Relaxed structures: amorphous Al54Hf26Si12La8 oxide

A learned potential made each cell by melting and quenching, and DFT then relaxed it at 0 K.

A cell of the glass, with its volume free (Al21Hf10La3O64Si4), relaxed in r2SCAN+rVV10:
102
Lattice="10.573 0 0 0 10.573 0 0 0 10.573" pbc="T T T"
Hf 5.326 3.351 0.091
O 3.394 6.489 0.238
O 10.544 0.046 0.507
O 7.03 8.221 0.496
O 9.92 7.936 0.789
Al 6.475 0.657 0.858
O 8.203 1.148 1.226
O 3.456 3.526 1.196
O 5.36 5.08 1.222
O 8.306 5.694 1.194
La 4.801 8.265 1.383
O 2.388 0.735 1.476
O 9.989 3.417 1.514
O 2.253 8.583 1.457
Al 3.449 5.286 1.559
O 1.536 5.297 1.74
O 5.874 2.181 1.757
Hf 8.264 7.538 1.995
Al 9.742 0.12 2.136
Al 2.84 2.303 2.248
Si 2.106 9.906 2.379
Si 0.564 4.174 2.473
O 5.866 10.324 2.495
Hf 8.071 2.637 2.624
O 8.452 9.578 2.562
Al 5.84 5.524 2.931
O 6.498 7.178 2.929
O 0.605 9.904 2.98
O 1.504 3.01 3.131
O 4.016 6.128 3.065
O 7.074 4.27 3.229
O 9.682 1.458 3.3
Al 5.317 1.196 3.533
La 0.972 7.412 3.491
O 3.189 9.663 3.544
O 10.501 5.072 3.644
Al 7.246 10.169 3.649
O 3.771 2.008 3.688
O 9.335 7.546 3.826
O 7.09 1.4 3.944
O 8.737 3.32 4.796
Al 9.864 1.988 4.927
O 5.63 5.276 4.857
Al 4.221 6.411 4.953
O 5.145 0.248 5.098
Al 7.299 4.457 5.052
O 2.49 6.097 5.188
Al 10.012 4.747 5.328
O 4.539 8.132 5.309
O 7.397 9.54 5.252
Al 3.68 9.781 5.292
Hf 2.486 2.416 5.502
O 8.468 5.671 5.524
O 0.481 3.178 5.625
Hf 8.37 7.732 5.699
O 2.41 0.441 5.853
O 1.495 8.309 5.884
O 10.093 0.885 6.204
O 3.855 3.548 6.163
Al 6.412 0.191 6.4
O 0.266 5.919 6.402
Si 1.638 6.744 6.42
O 6.815 3.803 6.683
Al 5.176 4.463 6.809
O 9.581 8.739 6.803
O 4.544 6.162 6.893
O 6.862 7.483 6.996
Al 5.12 8.072 7.071
O 7.895 0.852 7.211
O 3.733 9.417 7.263
O 5.546 1.534 7.402
Al 0.181 1.893 7.54
Al 9.267 10.31 7.502
O 1.851 2.412 7.567
Hf 1.709 9.473 7.64
O 6.064 9.644 7.78
O 2.285 7.024 7.907
Hf 7.265 2.48 8.196
O 0.272 0.291 8.369
O 9.436 2.555 8.61
O 5.12 4.383 8.732
Hf 4.631 0.355 8.83
Hf 3.902 6.01 8.87
O 5.069 7.67 9
Al 2.461 3.029 9.078
Hf 7.083 8.189 9.05
O 8.605 9.586 9.119
O 2.342 4.728 9.176
O 8.006 6.434 9.177
O 0.696 8.559 9.153
O 2.635 10.487 9.282
O 3.893 2.192 9.63
O 6.363 1.645 9.821
O 9.901 4.831 9.884
O 7.458 3.875 10.026
O 1.136 2.385 10.147
Al 9.985 9.222 10.141
Al 10.086 3.122 10.231
Si 8.331 5.269 10.217
La 0.985 6.542 10.164
Al 1.475 0.649 10.375
O 5.285 10.163 10.563

A cell of the glass, with its volume free (Al19Hf9La3O61Si5), relaxed in r2SCAN+rVV10:
97
Lattice="10.6402 0 0 0 10.6402 0 0 0 10.6402" pbc="T T T"
Si 8.558 0.258 0.057
O 9.464 1.61 0.265
Hf 5.161 4.873 0.336
La 8.277 6.735 0.27
O 4.919 9.765 0.507
Hf 0.919 1.644 0.722
O 0.958 5.401 0.675
La 2.581 7.245 0.731
O 0.512 8.55 0.74
O 2.36 3.233 0.812
O 3.23 1.031 1.082
O 5.009 3.07 1.169
O 8.739 9.91 1.313
Si 3.595 2.552 1.622
Si 3.975 10.321 1.645
O 6.773 5.111 1.734
O 4.475 6.185 1.8
O 0.112 3.091 1.983
Si 0.282 4.705 2.008
O 9.4 5.271 2.074
O 2.854 9.27 2.059
O 0.823 0.555 2.377
O 7.159 7.853 2.375
Hf 0.825 9.18 2.726
Al 8.027 4.366 2.782
Al 8.262 9.156 2.795
O 4.759 0.134 3.027
Hf 5.98 6.451 3.15
O 1.67 7.338 3.085
O 3.409 2.535 3.221
O 7.924 2.713 3.158
O 1.095 4.82 3.428
O 9.702 8.605 3.591
O 7.385 10.34 3.794
La 1.048 2.376 4.149
O 7.637 5.485 4.134
Al 5.729 9.725 4.143
Al 8.096 1.362 4.194
O 5.235 8.045 4.348
Al 4.245 1.386 4.407
Al 1.492 6.23 4.399
O 9.771 1.279 4.769
O 0.993 9.41 4.871
O 2.69 0.914 5.075
O 5.299 5.694 5.083
O 5.254 2.547 5.252
O 5.174 0.058 5.448
Al 10.254 8.413 5.501
O 2.786 5.872 5.583
O 0.257 6.647 5.623
Al 4.223 7.101 5.644
O 8.535 8.012 5.847
Al 2.317 10.035 5.814
O 7.62 1.663 5.891
O 10.488 3.793 5.934
Al 5.353 4.117 5.904
Hf 7.753 6.13 6.074
O 3.237 8.523 6.074
Al 6.189 0.936 6.559
Hf 9.543 2.18 6.621
O 6.739 4.45 6.943
Al 0.061 5.305 6.863
O 4.047 3.912 7.186
O 10.301 9.092 7.25
O 0.556 1.493 7.293
O 6.735 7.349 7.283
Al 3.007 5.391 7.364
O 9.062 5.531 7.385
O 4.19 6.7 7.531
O 2.464 10.27 7.589
O 6.968 10.295 7.564
Hf 8.303 8.769 7.831
Al 3.116 8.585 7.87
O 5.171 1.394 7.969
O 1.422 5.092 8.055
O 8.488 2.68 8.318
Al 1.81 1.062 8.379
Si 4.417 2.786 8.385
Al 7.268 4.022 8.584
Al 5.638 7.375 8.629
O 4.583 8.814 8.732
O 2.955 2.352 8.916
O 1.963 7.949 9.024
O 5.599 3.542 9.242
O 9.456 7.62 9.224
O 9.148 10.204 9.341
Hf 0.284 9.011 9.367
Hf 5.873 10.268 9.395
O 6.95 8.566 9.521
O 6.145 6.116 9.75
O 1.152 0.301 9.837
Al 9.337 3.049 9.849
O 0.431 3.186 9.801
Al 1.758 4.353 9.986
O 8.244 4.422 10.044
O 3.362 5.187 9.965
O 7.065 0.784 10.457

A cell of the glass, with its volume free (Al21Hf10La3O64Si4), relaxed in r2SCAN+rVV10:
102
Lattice="10.7181 0 0 0 10.7181 0 0 0 10.7181" pbc="T T T"
O 7.667 9.432 0.338
O 6.201 5.394 0.373
O 6.603 1.299 0.464
O 8.577 6.638 0.5
La 1.735 2.967 0.662
Hf 5.949 3.266 0.685
Al 3.547 0.062 0.772
Hf 2.475 6.47 0.757
O 4.426 7.355 0.914
Al 10.235 6.027 1.01
O 10.388 4.243 1.138
O 2.532 9.321 1.16
O 4.993 9.907 1.176
Al 6.638 10.449 1.329
O 10.384 10.116 1.389
O 0.676 7.268 1.538
O 2.579 4.834 1.596
Al 7.615 5.649 1.657
O 3.382 1.461 1.786
Al 0.97 8.918 1.871
O 7.679 3.863 1.984
Al 4.116 8.655 2.216
O 0.466 2.123 2.448
O 5.334 3.256 2.624
O 9.233 5.873 2.667
Hf 9.594 3.498 2.781
O 8.844 1.542 2.882
O 3.055 7.301 2.885
O 6.74 0.049 3.101
O 6.51 5.743 3.062
Al 4.047 2.234 3.213
O 5.587 8.484 3.297
Hf 10.646 0.48 3.393
O 0.846 9.339 3.531
O 3.559 9.816 3.576
Al 6.657 3.986 3.77
Si 7.773 0.905 4.074
O 2.737 2.859 4.145
Al 6.011 7.036 4.066
Al 8.867 6.201 4.368
Si 2.996 6.78 4.42
O 7.204 2.39 4.479
O 10.627 3.655 4.587
O 2.007 5.58 4.569
O 9.095 0.017 4.653
O 4.679 1.391 4.678
O 8.362 4.518 4.651
Al 2.22 9.688 4.732
Hf 5.276 10.057 4.677
Al 1.612 3.973 4.833
O 1.379 0.569 4.856
O 7.56 7.332 4.91
O 4.552 6.512 4.969
O 5.623 4.077 5.293
O 2.227 7.958 5.338
O 10.151 6.628 5.355
O 6.901 0.396 5.638
Hf 2.853 1.575 5.881
Al 9.436 3.625 5.999
Al 0.619 7.54 6.083
O 3.565 10.276 6.095
O 5.695 8.761 6.213
Hf 6.134 2.347 6.38
O 1.9 3.338 6.438
Al 5.104 5.34 6.43
Al 7.098 7.757 6.587
O 10.063 2.045 6.682
O 0.17 9.148 6.769
O 7.89 3.35 6.919
La 9.09 0.011 7.017
O 6.582 6.162 7.079
O 3.57 5.338 7.195
O 4.26 2.095 7.292
O 1.62 1.141 7.611
Al 0.72 2.78 7.636
O 10.287 4.319 7.57
O 0.817 6.952 7.768
O 7.897 8.7 7.831
O 5.671 4.035 7.909
La 4.886 9.944 8.143
O 6.76 0.979 8.19
Hf 7.537 4.677 8.31
Al 0.763 8.607 8.367
Hf 3.628 3.87 8.476
Al 10.624 5.715 8.613
O 8.877 6.213 8.74
O 2.295 9.289 8.721
Al 2.093 0.286 9.018
O 1.7 3.372 9.048
O 6.096 7.498 9.555
O 10.203 9.115 9.599
Al 7.527 1.533 9.673
O 3.637 0.517 9.797
O 9.103 0.772 9.832
O 7.491 3.309 9.83
O 3.804 5.843 9.826
Hf 8.089 8.004 9.762
O 0.654 5.955 10.214
O 0.908 0.622 10.259
O 4.328 3.289 10.341
Si 5.154 6.516 10.456
Si 10.229 10.544 10.512

A cell of the glass, with its volume free (Al19Hf10La3O63Si5), relaxed in r2SCAN+rVV10:
100
Lattice="10.6778 0 0 0 10.6778 0 0 0 10.6778" pbc="T T T"
Hf 8.426 6.998 0.041
Al 6.188 8.972 0.2
Hf 9.218 3.843 0.423
O 5.334 1.806 0.475
O 4.945 4.47 0.499
O 0.562 1.304 0.832
O 7.051 10.635 0.797
O 0.03 8.259 1.243
O 9.447 5.785 1.346
O 4.103 6.577 1.261
O 5.115 9.091 1.62
La 9.15 10.369 1.602
O 7.971 3.318 1.788
O 8.066 8.211 1.776
O 0.158 3.85 1.955
Al 4.289 4.984 2.209
Hf 1.706 2.41 2.271
O 2.809 0.754 2.517
O 3.218 3.599 2.454
Al 4.226 7.812 2.521
La 5.186 0.632 2.566
Si 10.296 5.253 2.694
Al 0.949 7.952 2.72
O 2.567 8.605 2.691
O 0.79 6.291 3.107
O 5.819 4.799 3.196
Al 7.288 8.459 3.351
O 7.488 10.239 3.458
O 3.671 6.159 3.622
O 5.763 7.611 3.61
Hf 7.539 3.758 3.692
O 0.169 9.218 3.707
O 6.477 2.028 3.83
O 9.225 4.954 3.814
O 0.879 1.485 3.936
Hf 2.201 10.229 4.023
O 8.791 2.325 4.534
O 4.084 10.136 4.512
Al 7.632 0.894 4.711
O 8.35 8.143 4.816
Hf 5.44 5.944 4.88
Al 2.456 6.161 4.94
Al 10.276 1.63 5.118
Al 9.798 9.165 5.15
O 1.446 4.813 5.319
O 2.243 7.913 5.273
O 9.31 0.142 5.381
O 7.214 5.034 5.55
O 6.441 0.624 6.011
O 1.507 10.391 6.034
O 3.814 5.86 6.132
O 5.978 7.392 6.17
O 5.142 3.525 6.268
Al 7.625 7.8 6.402
La 4.91 9.424 6.535
O 0.037 2.502 6.616
O 10.424 8.325 6.577
Al 0.749 4.168 6.714
Al 1.541 8.517 6.745
O 3.922 0.923 7.226
Hf 5.683 1.938 7.276
O 7.303 9.263 7.258
O 10.078 5.063 7.412
Al 2.271 0.433 7.463
Hf 7.811 4.898 7.502
O 7.876 2.84 7.595
O 8.439 6.865 7.589
Hf 4.276 4.666 7.683
Al 10.235 6.855 7.705
O 1.392 6.97 7.776
O 2.658 9.371 7.973
O 2.06 4.03 8.058
O 9.18 0.107 8.291
Hf 9.56 1.999 8.319
O 6.065 5.279 8.293
Si 7.779 10.035 8.561
O 1.154 1.14 8.68
O 6.658 0.577 8.835
O 4.691 2.979 8.816
O 3.834 6.147 9.149
Al 2.162 6.508 9.271
O 10.184 7.464 9.512
O 5.017 9.068 9.515
O 10.657 3.246 9.598
Si 1.504 3.842 9.622
Al 3.343 9.295 9.66
O 8.372 5.143 9.804
O 7.891 9.001 9.841
O 0.222 9.959 10.109
Si 1.264 0.576 10.235
O 8.462 2.083 10.185
O 1.352 5.324 10.225
O 2.08 8.047 10.196
O 2.757 0.045 10.426
Al 6.845 1.355 10.445
Si 0.493 8.41 10.399
Al 4.297 3.006 10.517
Al 5.016 6.089 10.483
O 2.491 2.929 10.552
O 6.44 7.09 10.672

A cell of the glass, with its volume free (Al21Hf10La3O64Si4), relaxed in r2SCAN+rVV10:
102
Lattice="10.6599 0 0 0 10.6599 0 0 0 10.6599" pbc="T T T"
O 5.296 3.74 0.026
Si 1.247 5.396 0.178
O 8.584 10.167 0.154
O 8.007 4.417 0.557
O 1.034 1.473 0.749
Al 8.09 6.166 0.653
Al 5.34 7.942 0.717
Hf 2.224 8.716 0.897
O 1.343 6.793 0.997
O 9.477 7.114 0.994
Al 3.14 1.198 1.144
O 0.628 4.186 1.05
O 6.633 6.856 1.469
O 0.245 9.242 1.475
Si 0.349 2.696 1.6
O 3.901 7.346 1.59
O 4.975 1.316 1.653
O 9.417 2.444 1.741
O 5.726 9.356 1.691
O 3.114 2.796 1.84
Al 4.891 3.326 1.755
O 3.103 10.234 1.853
Hf 9.308 10.489 2.036
Al 8.24 3.809 2.295
O 6.541 3.2 2.409
Hf 10.501 7.535 2.614
O 4.154 4.714 2.743
O 8.358 5.492 2.846
O 7.457 0.394 2.895
O 1.863 8.121 3.148
Hf 4.986 10.506 3.098
O 0.956 2.794 3.151
Al 2.604 3.8 3.195
Al 7.075 6.621 3.23
O 9.083 8.847 3.165
Hf 3.576 6.593 3.328
O 1.759 5.375 3.411
O 10.343 0.468 3.634
Al 6.967 1.939 3.561
O 3.149 0.366 4.132
O 8.359 2.908 4.064
O 5.503 6.576 4.053
O 4.163 8.668 4.256
Al 2.473 9.389 4.256
Al 10.613 1.982 4.45
O 5.627 1.333 4.513
O 10.191 6.733 4.568
O 7.617 7.558 4.743
O 3.076 3.397 4.956
Hf 0.822 5.369 5.21
Al 2.984 1.625 5.291
O 10.396 3.696 5.406
La 8.925 9.957 5.37
O 1.28 1.589 5.641
Hf 5.717 7.914 5.639
O 2.786 6.162 5.679
Al 8.613 3.184 5.848
O 1.72 8.962 5.758
O 6.396 9.789 5.76
O 9.501 1.526 5.878
O 7.911 4.881 6.164
O 5.147 4.943 6.303
Hf 8.776 6.804 6.267
O 6.804 2.782 6.427
Al 3.481 4.384 6.482
Al 2.597 7.741 6.555
Hf 5.973 0.915 6.669
O 3.944 1.294 6.677
Si 6.511 4.355 6.897
O 10.595 6.138 6.937
O 1.659 4.316 7.125
O 4.244 8.157 7.13
O 9.222 8.503 7.145
Hf 0.412 2.461 7.21
O 6.82 7.078 7.154
O 7.823 0.56 7.695
O 9.117 3.049 7.744
O 3.92 3.566 8.144
Al 1.109 5.712 8.146
O 2.24 7.078 8.186
O 1.866 1.71 8.284
Al 3.683 1.749 8.452
O 6.639 4.486 8.506
O 5.358 1.079 8.579
Si 8.683 1.646 8.56
Al 3.85 7.657 8.813
O 10.227 1.135 8.852
Al 6.569 6.921 8.877
O 4.874 6.249 9.192
Al 4.236 4.612 9.544
O 0.232 5.631 9.599
O 8.093 6.591 9.586
Al 1.302 0.753 9.711
La 9.755 8.515 9.693
O 7.732 2.098 9.802
O 6.176 8.396 9.79
O 1.264 9.656 9.873
Al 7 3.674 10.021
O 3.204 1.077 10.084
O 2.661 4.974 10.184
O 3.744 8.623 10.21
La 6.316 0.077 10.452

A cell of the glass, with its volume free (Al19Hf9La3O61Si5), relaxed in r2SCAN+rVV10:
97
Lattice="10.5649 0 0 0 10.5649 0 0 0 10.5649" pbc="T T T"
O 10.379 10.018 0.072
O 7.355 10.491 0.08
O 5.413 3.435 0.402
O 0.912 7.063 0.529
La 2.401 9.167 0.585
Al 3.917 4.329 0.697
Hf 5.92 1.359 0.8
O 7.401 5.425 0.827
O 8.051 8.244 0.876
O 4.338 0.087 0.958
O 2.509 3.386 0.996
Al 8.844 9.927 0.98
Si 1.694 2.01 1.052
O 4.236 7.59 1.081
O 0.191 2.207 1.641
O 7.368 2.647 1.721
Al 6.373 4.191 1.846
Hf 9.21 3.45 1.882
O 2.099 0.851 2.171
Al 0.532 6.675 2.172
O 4.642 4.942 2.268
O 9.849 5.391 2.333
O 9.004 0.386 2.375
Hf 8.114 6.774 2.371
O 6.256 0.309 2.646
O 4.533 2.269 2.595
O 9.857 7.848 2.762
O 2.034 6.535 3.043
Hf 4.266 0.228 3.08
Hf 4.192 7.335 3.066
O 2.86 9.064 3.104
O 7.629 4.664 3.158
O 6.33 7.091 3.252
Hf 0.193 1.017 3.51
Al 3.975 3.725 3.476
Al 7.721 0.426 3.659
O 10.09 3.128 3.847
O 4.995 9.007 4.113
O 7.882 9.257 4.108
O 0.373 9.65 4.075
O 2.42 4.081 4.186
Al 9.517 8.563 4.485
Hf 9.078 4.785 4.636
Al 6.517 8.286 4.606
Al 1.887 8.975 4.614
O 3.915 6.222 4.721
O 8.694 6.799 4.72
O 9.156 0.94 4.832
O 6.875 1.72 4.779
O 5.104 3.749 4.798
Al 2.039 5.865 4.783
O 1.433 1.624 4.915
O 4.28 1.163 4.988
Al 1.06 3.369 5.083
O 0.4 5.107 5.205
Si 5.43 2.282 5.298
O 1.581 7.484 5.477
Al 8.26 1.974 5.912
O 8.496 3.679 6.125
O 2.373 9.74 6.117
O 6.612 7.944 6.322
O 9.499 8.915 6.261
Al 4.269 5.977 6.413
O 2.619 5.415 6.8
O 5.524 2.326 6.942
O 1.306 3.194 6.883
La 2.766 1.193 6.971
O 4.049 7.613 7.039
O 7.775 0.805 7.165
O 5.471 5.171 7.281
La 8.671 6.961 7.297
Hf 2.098 8.192 7.479
Al 5.455 8.5 7.517
Al 8.985 10.093 7.453
O 5.112 10.18 7.655
Al 6.173 0.934 7.87
Si 2.093 4.256 7.859
O 0.402 7.363 8.126
O 10.154 0.622 8.181
O 3.36 3.332 8.369
O 8.187 8.945 8.545
Hf 5.389 3.819 8.692
O 1.75 9.922 8.725
O 7.302 4.467 8.919
O 1.264 4.899 9.062
O 5.911 1.771 9.337
O 2.965 7.795 9.327
O 5.827 7.932 9.254
Si 0.537 0.238 9.394
O 9.209 6.176 9.565
Al 0.449 6.35 9.566
O 4.326 5.353 9.894
Si 8.302 4.925 10.046
Al 4.406 7.08 9.969
Al 7.184 8.83 9.976
O 1.494 1.387 10.108
O 9.337 3.793 10.533
